Relaxed crystal structures

Ti6AlC4 (Cmcm), relaxed in r2SCAN:
{"group": "Cmcm", "cell": {"a": 3.117, "b": 10.381, "c": 16.431}, "sites": [["Ti", "4a", 0, 0, 0], ["Ti", "4c", 0, 0.1359, 0.25], ["Ti", "8f", 0, 0.2739, 0.5773], ["Ti", "8f", 0, 0.4653, 0.1458], ["Al", "4c", 0, 0.8397, 0.25], ["C", "8f", 0, 0.0906, 0.1209], ["C", "8f", 0, 0.361, 0.0396]]}

Ti15FeC16 (Im-3m), relaxed in r2SCAN:
{"group": "Im-3m", "cell": {"a": 8.627}, "sites": [["Fe", "2a", 0, 0, 0], ["Ti", "6b", 0, 0.5, 0.5], ["Ti", "24h", 0, 0.2494, 0.2494], ["C", "12e", 0.2465, 0, 0], ["C", "8c", 0.25, 0.25, 0.25], ["C", "12d", 0.25, 0, 0.5]]}

Ti15FeC15N (R-3m), relaxed in r2SCAN:
{"group": "R-3m", "cell": {"a": 12.183, "c": 7.46}, "sites": [["Fe", "3a", 0, 0, 0], ["Ti", "9e", 0.5, 0, 0], ["Ti", "18f", 0.2493, 0, 0], ["Ti", "18h", 0.2502, 0.7498, -0.0008], ["N", "3b", 0, 0, 0.5], ["C", "9d", 0.5, 0, 0.5], ["C", "18g", 0.2496, 0, 0.5], ["C", "18h", 0.2512, 0.7488, 0.5017]]}

Ti4FeC3 (Pmma), relaxed in r2SCAN:
{"group": "Pmma", "cell": {"a": 23.121, "b": 3.056, "c": 5.279}, "sites": [["Ti", "4i", 0.0523, 0, 0.3322], ["Ti", "4i", 0.1599, 0, 0.9974], ["Ti", "4j", 0.0526, 0.5, 0.834], ["Ti", "4j", 0.1564, 0.5, 0.5003], ["Fe", "2e", 0.25, 0, 0.4152], ["Fe", "2f", 0.25, 0.5, 0.7848], ["C", "2a", 0, 0, 0], ["C", "2d", 0, 0.5, 0.5], ["C", "4i", 0.1095, 0, 0.669], ["C", "4j", 0.111, 0.5, 0.1643]]}

Ti4FeC3 (Pmma), no spin, relaxed in r2SCAN:
{"group": "Pmma", "cell": {"a": 22.567, "b": 3.044, "c": 5.278}, "sites": [["Ti", "4i", 0.054, 0, 0.3326], ["Ti", "4i", 0.1635, 0, 0.9955], ["Ti", "4j", 0.0539, 0.5, 0.8327], ["Ti", "4j", 0.1616, 0.5, 0.4991], ["Fe", "2e", 0.25, 0, 0.5181], ["Fe", "2f", 0.25, 0.5, 0.8498], ["C", "2a", 0, 0, 0], ["C", "2d", 0, 0.5, 0.5], ["C", "4i", 0.1121, 0, 0.6683], ["C", "4j", 0.1135, 0.5, 0.1648]]}

Ti5Fe2AlC5 (P4/mmm), relaxed in r2SCAN:
{"group": "P4/mmm", "cell": {"a": 3.068, "c": 14.99}, "sites": [["Al", "1c", 0.5, 0.5, 0], ["Fe", "2g", 0, 0, 0.0856], ["C", "2g", 0, 0, 0.2117], ["Ti", "2h", 0.5, 0.5, 0.2167], ["Ti", "2g", 0, 0, 0.358], ["C", "2h", 0.5, 0.5, 0.3549], ["C", "1b", 0, 0, 0.5], ["Ti", "1d", 0.5, 0.5, 0.5]]}

Ti5Fe2SiC5 (P4/mmm), relaxed in r2SCAN:
{"group": "P4/mmm", "cell": {"a": 3.051, "c": 14.816}, "sites": [["Si", "1c", 0.5, 0.5, 0], ["Fe", "2g", 0, 0, 0.0796], ["C", "2g", 0, 0, 0.2085], ["Ti", "2h", 0.5, 0.5, 0.2127], ["Ti", "2g", 0, 0, 0.3557], ["C", "2h", 0.5, 0.5, 0.353], ["C", "1b", 0, 0, 0.5], ["Ti", "1d", 0.5, 0.5, 0.5]]}

Ti5Co2AlC5 (P4/mmm), relaxed in PBEsol:
{"group": "P4/mmm", "cell": {"a": 3.01, "c": 14.844}, "sites": [["Al", "1c", 0.5, 0.5, 0], ["Co", "2g", 0, 0, 0.086], ["C", "2g", 0, 0, 0.2113], ["Ti", "2h", 0.5, 0.5, 0.2134], ["Ti", "2g", 0, 0, 0.3559], ["C", "2h", 0.5, 0.5, 0.3545], ["C", "1b", 0, 0, 0.5], ["Ti", "1d", 0.5, 0.5, 0.5]]}

Ti5Co2ZnC5 (P4/mmm), relaxed in PBEsol:
{"group": "P4/mmm", "cell": {"a": 3.022, "c": 14.751}, "sites": [["Zn", "1c", 0.5, 0.5, 0], ["Co", "2g", 0, 0, 0.0849], ["C", "2g", 0, 0, 0.2099], ["Ti", "2h", 0.5, 0.5, 0.2119], ["Ti", "2g", 0, 0, 0.3554], ["C", "2h", 0.5, 0.5, 0.3537], ["C", "1b", 0, 0, 0.5], ["Ti", "1d", 0.5, 0.5, 0.5]]}

Ti5Co2CuC5 (P4/mmm), relaxed in r2SCAN:
{"group": "P4/mmm", "cell": {"a": 3.047, "c": 14.866}, "sites": [["Cu", "1c", 0.5, 0.5, 0], ["Co", "2g", 0, 0, 0.0834], ["C", "2g", 0, 0, 0.2092], ["Ti", "2h", 0.5, 0.5, 0.2129], ["Ti", "2g", 0, 0, 0.3561], ["C", "2h", 0.5, 0.5, 0.3534], ["C", "1b", 0, 0, 0.5], ["Ti", "1d", 0.5, 0.5, 0.5]]}

Ti8Co2CuC8 (I4/mmm), relaxed in r2SCAN:
{"group": "I4/mmm", "cell": {"a": 3.052, "c": 42.7}, "sites": [["Cu", "2b", 0, 0, 0.5], ["Co", "4e", 0, 0, 0.029], ["C", "4e", 0, 0, 0.0728], ["Ti", "4e", 0, 0, 0.426], ["Ti", "4e", 0, 0, 0.1239], ["C", "4e", 0, 0, 0.3771], ["C", "4e", 0, 0, 0.1738], ["Ti", "4e", 0, 0, 0.3259], ["Ti", "4e", 0, 0, 0.2247], ["C", "4e", 0, 0, 0.2754]]}

LiTi9Co2C9 (P4/mmm), relaxed in r2SCAN:
{"group": "P4/mmm", "cell": {"a": 3.058, "c": 23.486}, "sites": [["Li", "1c", 0.5, 0.5, 0], ["Co", "2g", 0, 0, 0.052], ["C", "2g", 0, 0, 0.1318], ["Ti", "2h", 0.5, 0.5, 0.1345], ["Ti", "2g", 0, 0, 0.2251], ["C", "2h", 0.5, 0.5, 0.223], ["C", "2g", 0, 0, 0.3156], ["Ti", "2h", 0.5, 0.5, 0.3162], ["Ti", "2g", 0, 0, 0.4081], ["C", "2h", 0.5, 0.5, 0.4078], ["C", "1b", 0, 0, 0.5], ["Ti", "1d", 0.5, 0.5, 0.5]]}

Ti5Co2AuC5 (Pmma), relaxed in PBEsol:
{"group": "Pmma", "cell": {"a": 4.286, "b": 15.045, "c": 4.314}, "sites": [["Au", "2e", 0.25, 0, 0.6989], ["Co", "4k", 0.25, 0.0951, 0.1865], ["C", "4k", 0.25, 0.2156, 0.2511], ["Ti", "4k", 0.25, 0.2186, 0.7474], ["Ti", "4k", 0.25, 0.3588, 0.2495], ["C", "4k", 0.25, 0.3569, 0.7496], ["C", "2f", 0.25, 0.5, 0.2498], ["Ti", "2f", 0.25, 0.5, 0.7502]]}

Ti5Co2AgC5 (Pmma), relaxed in PBEsol:
{"group": "Pmma", "cell": {"a": 4.282, "b": 15.056, "c": 4.314}, "sites": [["Ag", "2e", 0.25, 0, 0.6916], ["Co", "4k", 0.25, 0.095, 0.1783], ["C", "4k", 0.25, 0.2151, 0.2509], ["Ti", "4k", 0.25, 0.219, 0.7467], ["Ti", "4k", 0.25, 0.359, 0.2495], ["C", "4k", 0.25, 0.357, 0.7495], ["C", "2f", 0.25, 0.5, 0.2497], ["Ti", "2f", 0.25, 0.5, 0.7502]]}

Ti5Co2NiC5 (Pmma), relaxed in PBEsol:
{"group": "Pmma", "cell": {"a": 4.24, "b": 14.636, "c": 4.283}, "sites": [["Ni", "2e", 0.25, 0, 0.6718], ["Co", "4k", 0.25, 0.0813, 0.1778], ["C", "4k", 0.25, 0.2064, 0.2501], ["Ti", "4k", 0.25, 0.2092, 0.7457], ["Ti", "4k", 0.25, 0.3543, 0.2493], ["C", "4k", 0.25, 0.3524, 0.7493], ["C", "2f", 0.25, 0.5, 0.2497], ["Ti", "2f", 0.25, 0.5, 0.7501]]}

Ti6Co2AuC6 (Cmme), relaxed in r2SCAN:
{"group": "Cmme", "cell": {"a": 4.33, "b": 34.706, "c": 4.362}, "sites": [["Ti", "8m", 0, 0.031, 0.7502], ["Ti", "8m", 0, 0.0925, 0.2491], ["Ti", "8m", 0, 0.1535, 0.7479], ["Co", "8m", 0, 0.2085, 0.1752], ["Au", "4g", 0, 0.25, 0.6872], ["C", "8m", 0, 0.0312, 0.2501], ["C", "8m", 0, 0.0936, 0.7498], ["C", "8m", 0, 0.1556, 0.2528]]}

Ti8Co2CuC8 (Cmme), relaxed in r2SCAN:
{"group": "Cmme", "cell": {"a": 4.303, "b": 42.617, "c": 4.331}, "sites": [["Ti", "8m", 0, 0.0253, 0.25], ["Ti", "8m", 0, 0.0761, 0.7502], ["Ti", "8m", 0, 0.1264, 0.2496], ["Ti", "8m", 0, 0.1763, 0.7462], ["Co", "8m", 0, 0.2213, 0.1718], ["Cu", "4g", 0, 0.25, 0.6668], ["C", "8m", 0, 0.0254, 0.7498], ["C", "8m", 0, 0.0764, 0.2499], ["C", "8m", 0, 0.1274, 0.7497], ["C", "8m", 0, 0.1779, 0.2512]]}

Ti8Co2CuC8 (P4/nmm), relaxed in r2SCAN:
{"group": "P4/nmm", "origin": 2, "cell": {"a": 3.044, "c": 42.6}, "sites": [["Ti", "2c", 0.25, 0.25, 0.0255], ["Ti", "2c", 0.25, 0.25, 0.1275], ["Ti", "2c", 0.25, 0.25, 0.2293], ["Ti", "2c", 0.25, 0.25, 0.3306], ["Ti", "2c", 0.25, 0.25, 0.6195], ["Ti", "2c", 0.25, 0.25, 0.7199], ["Ti", "2c", 0.25, 0.25, 0.8216], ["Ti", "2c", 0.25, 0.25, 0.9235], ["Co", "2c", 0.25, 0.25, 0.4265], ["Co", "2c", 0.25, 0.25, 0.5472], ["Cu", "2c", 0.25, 0.25, 0.4852], ["C", "2c", 0.25, 0.25, 0.0764], ["C", "2c", 0.25, 0.25, 0.1783], ["C", "2c", 0.25, 0.25, 0.2802], ["C", "2c", 0.25, 0.25, 0.3817], ["C", "2c", 0.25, 0.25, 0.6687], ["C", "2c", 0.25, 0.25, 0.7708], ["C", "2c", 0.25, 0.25, 0.8727], ["C", "2c", 0.25, 0.25, 0.9745]]}
